Relaxed structures: CaIn2Bi2

In CaIn2Bi2, one Ca atom in 6 was replaced by Mg, La or Ta. All runs used one cell of 30 atoms, in which the atoms and the lattice relaxed.

CaIn2Bi2 (P63/mmc), relaxed in PBEsol:
{"group": "P6_3/mmc", "cell": {"a": 4.585, "c": 18.432}, "sites": [["Bi", "4f", "1/3", "2/3", 0.6041], ["Ca", "2a", 0, 0, 0], ["In", "4f", "1/3", "2/3", 0.1743]]}

Mg substituting for Ca in CaIn2Bi2 (P63/mmc), 1 in 6, relaxed in PBEsol:
{"group": "P-31m", "cell": {"a": 7.927, "c": 18.352}, "sites": [["Bi", "6k", 0, 0.3187, 0.8994], ["Bi", "6k", 0, 0.333, 0.6044], ["Ca", "1b", 0, 0, 0.5], ["Ca", "2c", "1/3", "2/3", 0], ["Ca", "2d", "1/3", "2/3", 0.5], ["In", "6k", 0, 0.3342, 0.3244], ["In", "6k", 0, 0.3446, 0.1718], ["Mg", "1a", 0, 0, 0]]}

La substituting for Ca in CaIn2Bi2 (P63/mmc), 1 in 6, relaxed in PBEsol:
{"group": "P-31m", "cell": {"a": 7.946, "c": 18.647}, "sites": [["Bi", "6k", 0, 0.3338, 0.6032], ["Bi", "6k", 0, 0.3368, 0.8967], ["Ca", "1b", 0, 0, 0.5], ["Ca", "2c", "1/3", "2/3", 0], ["Ca", "2d", "1/3", "2/3", 0.5], ["In", "6k", 0, 0.3292, 0.1757], ["In", "6k", 0, 0.333, 0.327], ["La", "1a", 0, 0, 0]]}

Ta substituting for Ca in CaIn2Bi2 (P63/mmc), 1 in 6, spin-polarized, relaxed in PBEsol:
30
Lattice="6.8537 3.9468 -0.0159 6.8624 -3.9618 -0.0318 0.0624 -0.0361 -18.4245" pbc="T T T"
Ca 4.603 0.005 -18.415
Ca 9.145 -0.047 -18.431
Bi 11.864 1.049 -17.016
Bi 2.159 1.139 -16.609
Bi 6.944 1.503 -16.624
In 9.556 2.383 -15.366
In 6.829 -1.291 -15.3
In 11.383 -1.327 -15.313
In 6.809 -1.274 -12.453
In 11.357 -1.317 -12.466
In 9.084 2.655 -12.532
Bi 9.083 -2.634 -11.164
Bi 11.374 1.335 -11.169
Bi 6.811 1.352 -11.148
Ca 9.112 0.027 -9.259
Ca 13.637 0.027 -9.251
Ca 4.519 0 -9.242
Bi 6.846 -1.278 -7.324
Bi 11.383 -1.347 -7.338
Bi 9.071 2.662 -7.303
In 11.388 1.327 -6.12
In 9.105 -2.625 -5.965
In 6.815 1.331 -5.945
In 11.461 1.283 -3.294
In 9.321 -2.462 -3.102
In 6.781 1.062 -3.082
Bi 9.088 2.654 -1.959
Bi 6.841 -1.678 -1.613
Bi 11.722 -1.143 -1.627
Ta 7.286 3.693 -0.057
